Relaxed structures: amorphous Sb40Ge7Te53

A learned potential made each cell by melting and quenching, and DFT then relaxed it at 0 K.

A cell of the glass, with its volume free (7 Ge, 40 Sb and 53 Te atoms), relaxed in r2SCAN+rVV10:
100
Lattice="15.1201 0 0 0 15.1201 0 0 0 15.1201" pbc="T T T"
Sb 6.634 7.688 0.047
Te 5.49 2.471 0.548
Sb 3.39 4.54 0.463
Te 6.071 10.44 0.459
Te 11.968 5.336 0.643
Te 10.2 9.228 0.935
Te 3.584 13.515 0.936
Te 9.299 13.067 1.081
Sb 2.539 8.604 1.323
Sb 7.534 4.674 1.387
Ge 12.059 13.279 1.361
Sb 14.925 3.388 2.132
Te 4.762 6.897 2.079
Sb 14.434 6.261 2.182
Te 9.281 2.652 2.342
Ge 13.241 11.065 2.327
Sb 4.037 0.51 2.781
Ge 9.42 10.915 2.789
Te 15.079 13.104 2.873
Te 11.705 0.222 3.031
Te 6.659 14.564 3.007
Sb 2.477 3.742 3.131
Sb 10.883 4.905 3.286
Te 8.797 6.76 3.34
Sb 4.759 10.657 3.473
Te 1.778 6.363 4
Te 0.243 9.426 4.088
Te 7.448 10.055 4.401
Te 11.382 11.268 4.469
Ge 1.919 11.715 4.625
Te 5.818 3.117 4.737
Te 13.666 3.143 4.698
Sb 8 1.277 4.811
Sb 13.483 14.124 4.983
Sb 0.474 1.031 5.206
Te 12.7 6.831 5.315
Sb 5.601 12.642 5.391
Te 3.259 14.396 5.35
Te 3.982 10.306 6.244
Sb 15.09 5.345 6.274
Te 10.054 3.656 6.369
Sb 7.079 5.712 6.403
Sb 13.848 9.291 6.454
Sb 4.288 6.756 6.659
Te 0.331 12.083 6.796
Te 11.677 0.458 7.331
Sb 4.845 2.151 7.263
Te 7.219 0.213 7.422
Te 2.858 4.398 7.353
Te 0.912 7.905 7.783
Te 8.299 8.037 7.822
Sb 12.092 12.755 7.797
Sb 11.132 5.817 7.926
Te 0.867 1.163 8.018
Te 9.382 12.36 8.391
Sb 8.819 2.447 8.732
Sb 6.452 4.096 8.744
Te 13.47 4.392 8.741
Sb 6.047 9.628 8.756
Ge 1.242 13.368 9.056
Te 4.731 13.594 9.307
Sb 13.498 1.152 9.445
Te 4.519 7.347 9.441
Te 12.468 9.164 9.703
Te 2.459 10.766 9.903
Te 13.716 13.359 10.136
Sb 9.692 10.133 10.289
Te 10.012 4.691 10.444
Sb 15.084 6.839 10.355
Ge 6.234 0.312 10.619
Sb 7.674 6.3 10.716
Te 4.357 2.229 11.057
Sb 8.608 13.877 11.205
Te 1.817 5.016 11.391
Te 6.789 10.495 11.374
Te 10.21 1.053 11.588
Sb 4.242 12.281 11.738
Ge 0.395 2.705 11.779
Sb 12.027 7.223 11.783
Sb 1.455 8.968 11.841
Te 10.801 12.027 12.191
Te 1.815 14.17 12.249
Sb 14.379 10.697 12.512
Te 13.089 3.59 12.603
Te 9.373 7.967 12.599
Te 6.742 4.477 12.747
Te 4.725 7.354 13.115
Te 6.454 14.244 13.202
Sb 3.886 0.899 13.502
Te 13.003 8.723 13.962
Sb 3.574 9.789 13.984
Sb 9.196 4.545 14.123
Sb 8.92 10.966 14.195
Te 12.835 14.396 14.172
Sb 9.644 1.646 14.338
Te 1.45 2.408 14.317
Sb 0.805 14.105 14.947
Sb 12.45 2.147 14.979
Te 1.001 6.67 15.024
Te 0.395 11.255 15.055

A cell of the glass, with its volume free (7 Ge, 40 Sb and 53 Te atoms), relaxed in r2SCAN+rVV10:
100
Lattice="15.0832 0 0 0 15.0832 0 0 0 15.0832" pbc="T T T"
Te 3.901 12.882 0.006
Te 1.016 7.846 0.304
Sb 13.331 14.567 0.597
Sb 7.194 5.139 0.683
Te 11.382 9.683 0.75
Sb 14.48 5.664 1.13
Te 0.993 14.457 1.3
Te 4.407 5.123 1.436
Te 8.143 7.759 1.384
Sb 7.086 1.478 1.927
Sb 10.167 2.195 1.871
Sb 14.8 10.337 1.949
Te 7.435 12.419 1.945
Te 13.217 1.977 2.449
Sb 1.11 2.244 2.37
Sb 4.164 1.584 2.688
Te 12.502 6.884 2.849
Sb 5.587 7.94 2.941
Sb 10.901 11.431 2.912
Te 13.473 12.7 3.043
Sb 2.326 10.766 3.277
Te 3.844 13.985 3.397
Te 0.761 4.908 3.627
Ge 7.586 14.483 3.574
Te 9.965 4.225 3.749
Te 2.605 7.979 4.014
Sb 14.189 8.696 4.309
Te 10.117 14.835 4.251
Sb 9.215 7.447 4.395
Sb 5.822 10.436 4.531
Ge 13.154 4.655 4.583
Ge 13.185 0.299 4.815
Te 4.434 3.166 4.925
Te 6.73 6.261 4.973
Te 11.9 10.01 5.227
Te 0.715 0.957 5.254
Te 8.436 10.083 5.404
Te 1.005 11.594 5.62
Ge 9.604 2.122 5.71
Te 6.446 14.117 5.881
Sb 2.578 14.006 6.113
Te 12.246 2.355 6.462
Te 14.343 5.867 6.846
Ge 4.815 9.444 6.827
Sb 2.442 8.169 6.87
Sb 9.02 13.22 6.897
Sb 3.749 5.602 7.049
Sb 1.636 3.574 7.107
Te 10.039 6.165 7.068
Te 12.296 13.166 7.225
Te 3.736 1.679 7.85
Te 13.807 9.322 8.079
Te 4.493 11.71 8.208
Sb 6.478 7.923 8.348
Te 9.123 0.532 8.42
Ge 9.177 8.387 8.395
Te 0.773 13.806 8.59
Sb 11.978 0.443 8.771
Sb 12.455 6.724 8.778
Sb 1.807 11.151 8.853
Te 8.207 11.48 9.107
Te 7.463 3.982 9.197
Te 0.175 2.842 9.499
Sb 13.235 11.661 9.602
Sb 4.841 5.916 9.672
Sb 2.159 0.918 10.169
Te 11.588 3.86 10.315
Sb 6.062 1.812 10.596
Sb 5.707 9.551 10.589
Te 3.224 8.103 10.701
Te 14.853 6.661 10.87
Te 9.468 7.348 10.964
Sb 7.972 13.515 11.028
Te 4.895 14.018 11.08
Te 11.135 13.664 11.179
Te 11.674 9.848 11.299
Sb 8.938 4.58 11.549
Te 3.734 3.172 11.634
Te 1.762 11.13 11.815
Sb 0.297 13.707 12.203
Sb 13.461 4.58 12.33
Sb 4.544 11.648 12.634
Sb 10.839 1.111 12.828
Sb 13.94 8.61 12.759
Sb 7.154 8.419 12.908
Te 7.555 1.933 12.963
Te 6.307 5.626 13.052
Te 13.709 1.179 13.244
Te 7.872 11.57 13.153
Sb 11.049 11.773 13.494
Te 12.172 6.643 13.882
Ge 2.208 14.627 14.018
Te 14 12.075 14.128
Sb 3.639 1.904 14.233
Sb 3.482 6.539 14.19
Te 10.512 3.732 14.599
Te 1.297 3.398 14.728
Te 4.756 9.006 14.714
Sb 7.117 14.441 14.945
Te 10.084 14.487 15.054

A cell of the glass, with its volume free (7 Ge, 40 Sb and 53 Te atoms), relaxed in r2SCAN+rVV10:
100
Lattice="15.1564 0 0 0 15.1564 0 0 0 15.1564" pbc="T T T"
Te 14.668 9.518 0.006
Ge 11.368 10.154 0.24
Sb 11.913 15.061 0.19
Sb 15.135 12.281 0.462
Sb 6.879 8.66 0.62
Te 8.774 10.995 1.013
Sb 13.529 3.539 1.125
Te 5.119 1.894 1.186
Sb 2.721 6.413 1.171
Sb 10.287 6.633 1.522
Te 12.214 12.515 1.472
Ge 10.89 3.042 1.707
Te 4.181 9.493 1.9
Te 14.407 0.874 2.001
Te 10.005 0.663 2.252
Sb 6.414 4.893 2.293
Te 2.944 14.081 2.342
Sb 14.431 9.184 2.835
Te 0.043 6.38 2.874
Te 11.575 8.987 2.896
Sb 5.614 14.87 2.974
Te 7.57 7.316 3.315
Ge 2.514 11.432 3.364
Sb 2.619 2.695 3.496
Te 10.599 4.762 3.684
Sb 3.838 5.345 3.654
Ge 13.275 11.558 4.411
Sb 4.784 9.017 4.657
Te 0.436 13.01 4.795
Te 6.978 2.74 4.903
Sb 13.598 3.934 4.912
Sb 4.551 1.273 5.229
Te 4.525 11.819 5.159
Te 11.539 13.495 5.199
Sb 1.322 6.312 5.512
Sb 13.646 0.217 5.711
Te 2.057 9.031 5.748
Te 8.707 9.991 5.759
Te 0.954 2.75 5.893
Te 8.041 13.891 6.058
Sb 11.001 8.355 6.225
Te 11.78 2.33 6.454
Sb 6.057 5.802 6.706
Te 8.926 5.832 6.739
Te 13.767 6.119 6.703
Te 13.372 10.051 6.73
Ge 9.129 11.908 7.449
Sb 0.807 12.331 7.521
Sb 7.984 2.528 7.556
Sb 6.418 0.063 7.956
Te 2.65 14.41 8.047
Te 3.62 3.161 8.208
Te 5.197 8.067 8.201
Sb 11.722 12.424 8.192
Te 14.215 14.401 8.371
Sb 4.846 12.679 8.574
Te 10.392 15.027 8.784
Te 11.232 8.308 9.025
Sb 6.153 4.183 9.062
Sb 12.245 4.404 9.086
Sb 2.112 5.401 9.138
Te 14.309 2.56 9.467
Sb 9.261 6.304 9.526
Sb 7.565 8.572 9.676
Te 7.805 11.723 9.74
Sb 1.306 8.521 10.184
Te 3.414 10.473 10.191
Sb 7.964 14.515 10.328
Ge 4.69 0.945 10.553
Te 10.28 2.979 10.819
Te 13.468 6.21 11.047
Sb 11.776 0.544 11.221
Te 14.7 10.533 11.174
Te 11.767 12.139 11.174
Sb 0.458 4.292 11.321
Sb 4.049 5.777 11.321
Te 4.991 13.509 11.344
Sb 1.708 12.453 11.446
Te 2.35 1.542 11.83
Te 6.575 2.204 12.133
Ge 6.592 7.633 12.074
Te 10.333 9.831 12.402
Te 2.151 7.419 12.642
Sb 11.319 4.983 13.067
Te 5.859 9.986 13.239
Te 9.869 14.746 13.182
Sb 3.867 3.52 13.353
Sb 8.252 11.647 13.394
Te 14.328 13.856 13.355
Te 13.106 2.777 13.563
Te 8.857 7.497 13.611
Te 2.61 11.875 14.115
Sb 0.668 0.833 14.57
Sb 7.538 1.093 14.675
Sb 3.365 14.613 14.723
Te 6.367 13.672 14.916
Te 5.391 6.009 14.987
Te 1.557 4.087 15.083
Te 9.237 4.117 15.115
Te 12.732 6.432 15.145

A cell of the glass, with its volume free (7 Ge, 40 Sb and 53 Te atoms), relaxed in r2SCAN+rVV10:
100
Lattice="15.1958 0 0 0 15.1958 0 0 0 15.1958" pbc="T T T"
Te 12.246 8.923 0.049
Te 7.456 0.166 0.163
Te 9.115 11.923 0.217
Ge 6.009 9.953 0.272
Te 10.787 2.339 0.435
Te 13.026 13.042 0.411
Sb 10.999 5.182 0.571
Te 4.961 7.424 0.604
Ge 11.366 11.133 1.177
Te 8.907 7.862 1.498
Sb 1.816 7.395 1.947
Te 1.566 14.519 1.868
Sb 14.985 3.912 2.007
Te 2.905 4.715 2.036
Sb 8.655 1.773 2.192
Ge 14.794 12.879 2.357
Te 0.151 10.327 2.702
Sb 3.671 12.63 2.932
Sb 10.326 14.7 2.898
Te 6.038 10.492 2.966
Sb 8.324 12.501 2.994
Sb 6.429 7.518 3.109
Te 5.86 14.375 3.057
Te 14.492 6.52 3.219
Te 10.975 10.996 3.745
Te 13.021 2.197 3.836
Te 10.148 4.868 3.763
Sb 10.571 7.832 3.79
Te 6.33 4.595 4.09
Te 3.632 8.268 4.426
Sb 0.317 0.677 4.677
Te 3.611 1.86 4.734
Te 13.873 13.528 4.699
Sb 3.612 4.798 4.822
Sb 12.452 4.538 5.44
Sb 10.92 0.224 5.612
Te 8.553 8.269 5.679
Te 3.246 12.934 5.716
Sb 8.946 2.302 5.852
Te 7.505 12.541 6.011
Sb 1.583 10.638 6.084
Te 0.418 4.281 6.505
Ge 7.468 5.414 6.512
Sb 0.509 7.132 6.464
Sb 5.261 9.163 6.604
Sb 10.099 13.088 7.217
Sb 3.431 0.92 7.395
Te 13.051 7.492 7.464
Te 0.574 0.751 7.573
Te 7.172 1.032 7.593
Te 10.896 3.5 7.621
Te 5.315 6.608 7.75
Te 14.603 11.41 7.766
Sb 10.209 9.774 7.967
Ge 6.45 3.52 8.104
Te 3.117 9.919 8.338
Sb 7.517 10.871 8.335
Te 12.56 14.762 8.709
Te 3.847 3.356 8.908
Sb 1.588 7.004 9.189
Sb 0.435 4.303 9.351
Sb 8.199 13.513 9.408
Te 9.586 7.367 9.463
Sb 0.931 12.866 9.65
Sb 12.845 5.085 9.732
Sb 14.469 8.702 9.77
Sb 10.67 1.156 10.127
Te 7.93 3.956 10.291
Te 11.583 10.936 10.393
Sb 6.523 8.231 10.526
Te 4.891 12.152 10.819
Te 2.754 0.391 11.003
Sb 13.815 13.88 11.082
Sb 15.015 1.368 11.364
Te 6.516 0.692 11.552
Sb 6.04 5.591 11.6
Te 12.356 2.86 11.655
Sb 9.506 12.381 11.714
Te 13.499 6.889 11.837
Te 0.886 10.921 11.806
Te 3.991 8.121 12.003
Sb 10.583 8.353 11.971
Sb 4.024 2.729 12.069
Ge 3.47 10.621 12.385
Te 10.725 14.803 12.543
Te 1.569 4.235 12.684
Te 7.913 9.471 12.712
Te 10.043 5.499 13.002
Sb 5.74 13.643 13.116
Sb 8.383 2.011 13.435
Sb 2.927 14.292 13.551
Sb 7.429 6.332 14.02
Te 14.867 0.651 14.054
Te 1.001 7.656 14.439
Te 3.712 1.49 14.848
Te 13.648 4.694 14.808
Ge 1.214 2.673 14.859
Te 6.705 3.766 14.988
Te 3.599 11.213 14.95
Sb 14.86 10.067 15.092

A cell of the glass, with its volume free (7 Ge, 40 Sb and 53 Te atoms), relaxed in r2SCAN+rVV10:
100
Lattice="15.0924 0 0 0 15.0924 0 0 0 15.0924" pbc="T T T"
Te 10.226 10.043 0.02
Sb 9.864 4.216 0.188
Te 3.349 1.092 0.29
Sb 2.294 11.096 0.395
Te 6.298 8.543 0.587
Sb 14.302 4.584 1.019
Te 1.548 6.771 1.005
Te 12.076 2.607 1.087
Te 14.413 9.708 1.088
Sb 0.262 14.918 1.163
Te 5.205 4.849 1.531
Ge 4.278 14.13 1.617
Te 8.204 2.457 1.682
Sb 11.647 8.201 1.75
Te 9.395 6.254 2.221
Ge 2.927 3.407 2.376
Te 13.252 13.374 2.382
Te 7.748 11.728 2.522
Sb 6.775 14.352 2.742
Sb 4.714 7.654 2.789
Te 2.018 13.37 2.841
Te 0.017 2.045 3.214
Te 4.11 10.582 3.437
Te 13.568 6.13 3.506
Te 4.244 1.745 4.126
Sb 11.107 4.692 4.075
Te 11.096 9.678 4.102
Sb 12.552 0.688 4.165
Te 2.455 5.374 4.393
Sb 6.498 4.76 4.473
Sb 6.943 7.602 4.789
Te 0.256 10.224 4.762
Sb 6.53 11.137 5.035
Te 10.115 13.956 4.965
Sb 1.728 0.505 5.282
Sb 2.716 9.025 5.354
Te 5.955 13.947 5.425
Te 8.475 2.974 5.566
Sb 15.038 4.338 5.755
Sb 13.379 8.404 5.914
Te 14.004 14.164 6.057
Sb 4.213 3.981 6.154
Te 10.458 6.44 6.226
Te 12.463 2.87 6.364
Te 8.994 10.508 6.864
Sb 11.458 12.016 6.863
Sb 8.497 15 7.023
Te 2.738 13.456 7.146
Sb 4.208 10.445 7.439
Te 1.363 2.357 7.522
Sb 0.216 6.731 7.46
Sb 6.127 8.155 7.573
Sb 9.974 4.063 7.721
Te 3.814 6.531 7.824
Sb 0.394 11.789 7.865
Te 5.451 1.445 8.215
Te 13.014 9.884 8.319
Sb 13.776 0.69 8.43
Sb 7.99 12.562 8.697
Te 10.746 0.596 8.95
Te 7.559 5.019 9.216
Te 2.046 9.91 9.265
Sb 4.739 13.906 9.517
Te 11.055 7.182 9.665
Sb 10.721 12.928 9.664
Sb 13.862 6.572 9.987
Te 14.44 13.422 9.969
Sb 3.308 2.576 10.208
Te 13.635 3.764 10.251
Sb 7.319 1.872 10.429
Sb 4.276 5.446 10.406
Te 5.224 10.93 10.593
Te 9.274 10.012 10.874
Sb 9.642 5.121 11.113
Te 7.09 14.237 11.35
Ge 0.942 3.631 11.443
Te 2.754 14.702 11.374
Te 1.736 6.18 11.588
Sb 6.316 7.976 11.731
Te 13.361 10.099 12.162
Te 5.328 2.789 12.37
Ge 10.381 14.422 12.513
Sb 10.929 8.597 12.732
Sb 7.142 10.626 12.657
Te 9.494 1.99 12.832
Te 12.984 14.935 12.959
Ge 4.754 0.013 13.2
Te 8.268 6.425 13.211
Te 2.718 9.447 13.166
Ge 12.779 2.49 13.372
Ge 4.635 7.721 13.84
Te 0.413 2.756 13.862
Sb 15.036 8.045 13.922
Te 0.667 12.789 13.907
Te 12.701 6.111 14.241
Sb 3.365 5.388 14.443
Sb 7.73 0.653 14.637
Sb 13.102 11.758 14.578
Te 4.716 12.449 14.712
Te 9.466 13.585 15.017

A cell of the glass, with its volume free (7 Ge, 40 Sb and 53 Te atoms), relaxed in r2SCAN+rVV10:
100
Lattice="15.1688 0 0 0 15.1688 0 0 0 15.1688" pbc="T T T"
Sb 4.802 7.388 0.189
Sb 4.674 10.325 0.161
Te 14.311 4.701 0.438
Sb 14.898 1.88 0.468
Te 7.774 10.478 0.715
Te 2.06 7.194 0.888
Te 8.084 5.971 1.029
Te 2.548 2.343 1.254
Ge 7.117 14.21 1.344
Te 13.335 8.303 1.73
Sb 11.585 10.674 1.817
Te 6.434 1.392 2.228
Te 10.982 3.179 2.382
Sb 6.055 7.328 2.808
Te 10.623 13.539 2.876
Te 14.065 0.857 2.971
Sb 10.647 5.945 2.971
Sb 0.196 9.682 3.168
Te 13.759 12.068 3.156
Te 2.749 13.301 3.197
Ge 8.153 12.904 3.344
Te 4.669 4.942 3.469
Sb 7.611 10.257 3.587
Sb 2.331 6.472 3.716
Sb 1.807 0.74 3.795
Sb 8.889 1.243 3.953
Te 10.258 9.341 4.003
Te 3.735 8.959 4.154
Te 13.047 5.418 4.661
Te 8.812 5.836 5.214
Te 1.453 3.812 5.303
Ge 4.427 13.541 5.321
Te 4.467 1.117 5.394
Sb 7.353 3.32 5.393
Te 7.602 14.242 5.513
Sb 13.959 2.523 5.593
Sb 13.855 8.778 5.641
Sb 11.97 12.155 5.622
Te 11.156 1.506 6.069
Sb 1.483 11.273 6.161
Te 0.379 0.13 6.426
Te 5.985 10.602 6.829
Sb 4.6 8.139 6.91
Sb 11.387 5.245 7.019
Te 0.59 7.238 7.131
Sb 2.61 2.135 7.264
Sb 12.359 14.465 7.327
Sb 14.077 11.07 7.405
Te 4.57 4.447 7.457
Ge 2.243 9.189 7.728
Te 8.241 2.241 7.821
Te 3.068 12.993 7.838
Te 11.617 8.001 7.857
Te 9.915 11.26 8.247
Sb 9.621 14.029 8.43
Te 13.704 3.965 8.468
Ge 6.229 3.264 9.157
Sb 7.255 10.821 9.392
Sb 2.701 5.377 9.577
Te 6.641 13.554 9.58
Sb 1.585 14.879 9.568
Te 9.807 5.39 9.91
Sb 13.446 7.295 9.966
Te 4.904 7.085 10.088
Te 4.764 1.376 10.205
Te 11.673 2.899 10.16
Sb 2.186 10.186 10.213
Te 8.663 8.041 10.319
Te 14.273 14.02 10.44
Sb 14.553 9.923 10.553
Te 10.679 14.423 11.14
Ge 3.399 3.354 11.287
Sb 7.318 4.564 11.281
Sb 11.644 11.557 11.327
Te 8.732 2.083 11.671
Te 3.219 13.631 11.682
Te 0.881 6.422 12.125
Te 11.697 8.358 12.059
Sb 8.046 13.801 12.247
Te 1.213 2.283 12.313
Sb 3.131 8.364 12.275
Te 9.084 11.151 12.467
Te 5.651 10.192 12.622
Sb 0.654 12.602 12.644
Sb 12.983 3.974 12.685
Sb 7.123 7.659 12.697
Te 4.822 4.222 13.251
Sb 14.186 9.059 13.372
Te 10.706 5.347 13.742
Te 13.024 11.717 13.914
Sb 3.147 0.505 13.983
Te 12.086 1.595 13.986
Te 1.889 10.297 14.27
Sb 7.798 1.99 14.427
Sb 1.78 4.677 14.395
Te 5.407 13.57 14.672
Sb 9.166 8.235 14.81
Ge 10.18 3.139 15.044
Te 9.295 14.818 15.03
Te 1.052 14.078 15.057
